Computed properties of Ac4SeS3Br4 (I-42m)

This crystal was modelled from AcSBr (P4/nmm; itself a constructed crystal) by replacing 25% of the S by Se in an ordered pattern.

Method
We optimised the atoms and lattice with plane-wave r2SCAN in our DFT code, keeping the symmetry. We then ran the hybrid HSE06 (VASP) on the result. For comparison we relaxed it with PBEsol (our DFT code).

Computing times, on virtual CPUs of a shared Intel Xeon server
Method | k-points | One run
r2SCAN (our DFT code) | 4×4×4 | 3.6 min on 2 CPUs
PBEsol (our DFT code) | 4×4×4 | 2.4 min on 2 CPUs
r2SCAN-L (VASP) | 4×4×4 | not given
HSE06 (VASP) | 2×2×2 | not given
One run is the wall time to compute the 12-atom cell from scratch, at fixed geometry with those k-points, plus any analysis of its bands, orbitals and charges, which differs between methods.

Spin-orbit coupling is left out of the properties listed below, though the crystal holds Ac. The formation energy's elemental references include the Br2 molecule and the S8 molecule.

Structure
The crystal is tetragonal (I-42m). Its primitive cell in extended XYZ format, in Å:
12
Lattice="0 0 7.3002 0 -7.3002 0 7.3732 3.6501 -3.6501" pbc="T T T"
Se 0 0 0
S 0 -3.65 3.65
S 0 -3.65 0
S 0 0 3.65
Br 3.697 0 0
Br 3.676 -3.65 3.65
Br 3.687 -3.65 0
Br 3.687 0 3.65
Ac 1.521 -5.438 5.438
Ac 1.521 -1.862 1.862
Ac 5.852 1.788 1.788
Ac 5.852 -1.788 -1.788

Properties
Band gap (eV): r2SCAN gives 3.33, HSE06 gives 3.85, PBEsol gives 2.79
Formation energy (eV/atom): r2SCAN gives −2.518, PBEsol gives −2.212
Volume per atom (Å³): r2SCAN gives 32.75, PBEsol gives 31.28
Mean static permittivity: r2SCAN gives 12.4, PBEsol gives 12.6
Bulk modulus (GPa): PBEsol gives 49

In r2SCAN the gap is indirect; the valence edge is mainly S p and Se p; the conduction edge is mainly Ac d.

Stability
At 0 K, r2SCAN finds no imaginary vibration at the zone centre. Its r2SCAN energy of mixing from AcSBr and AcSeBr in the P4/nmm structure is +4 meV/atom.